Relaxed point defects in MgRu2O8 (P1)

Each is one defect in a periodic cell, named by the atoms that it adds and removes. Nearby atoms may have rearranged, and its site needn't be the most stable one. Unless it was free, the lattice is the bulk crystal's, which may come from another functional.

One Ru vacancy (Mg6O48Ru11, net moment 16 μB), relaxed in r2SCAN+rVV10:
65
Lattice="-4.5111 -6.3812 -6.4603 2.2164 -2.486 12.593 -4.2434 -3.36 31.809" pbc="T T T"
O -2.672 -4.257 -1.86
O -3.748 -6.558 -0.959
Mg -2.44 -5.183 -0.054
Ru -4.644 -6.898 0.519
O -2.428 -3.309 0.734
O -3.418 -6.123 1.503
O -2.117 -5.632 4.288
Ru -2.578 -5.518 5.906
O -3.066 -7.113 6.427
O -1.303 -4.966 6.949
O -0.305 -2.258 6.966
Mg 0.29 -3.96 7.844
O -6.019 -7.639 8.919
O -4.308 -5.408 9.106
Ru -2.128 -2.263 9.311
O -1.072 -3.624 9.454
Ru -4.789 -6.852 9.854
O -3.416 -7.817 10.015
O -5.43 -6.605 11.46
O 1.027 -3.638 11.875
O -3.61 -4.592 12.102
O -3.88 -8.433 12.913
O -1.468 -3.077 13.073
Ru -0.04 -4.063 13.188
Mg -5.384 -7.303 13.337
O -6.697 -8.568 14.065
O 1 -3.388 14.423
O -4.802 -5.949 14.613
O -3.47 -9.71 15.301
O -2.582 -4.259 15.251
O -2.514 -7.008 15.807
Ru -3.508 -5.649 15.771
O -4.119 -5.328 17.369
O -4.805 -7.827 18.03
O -2.982 -2.787 17.961
O -1.717 -6.914 18.647
Mg -3.593 -6.454 19.025
Ru -5.882 -8.113 19.4
O -3.454 -4.738 20.043
O -4.762 -7.316 20.496
O -0.842 -4.927 20.507
O -7.188 -8.348 21.382
O -3.838 -5.688 22.97
O -0.944 -4.637 23.23
O -3.569 -3.073 23.747
Ru -4.56 -4.432 23.826
O -7.615 -9.449 23.972
O -5.597 -7.569 24.552
O -2.027 -6.283 25.343
O -5.314 -8.326 25.444
O -4.768 -4.92 25.468
Mg -8.535 -9.753 25.864
O -1.453 -3.475 25.925
Mg -0.625 -4.913 27.06
O -7.462 -8.676 27.327
O -5.506 -6.597 27.759
O -2.26 -4.686 28.29
Ru -6.253 -8.038 28.399
O -5.063 -9.223 28.585
Ru -3.267 -3.329 28.724
O -5.025 -9.567 31.618
Ru -1.18 -5.542 32.179
O -2.741 -4.872 32.565
O -3.84 -6.575 35.738
O -2.653 -6.163 40.768
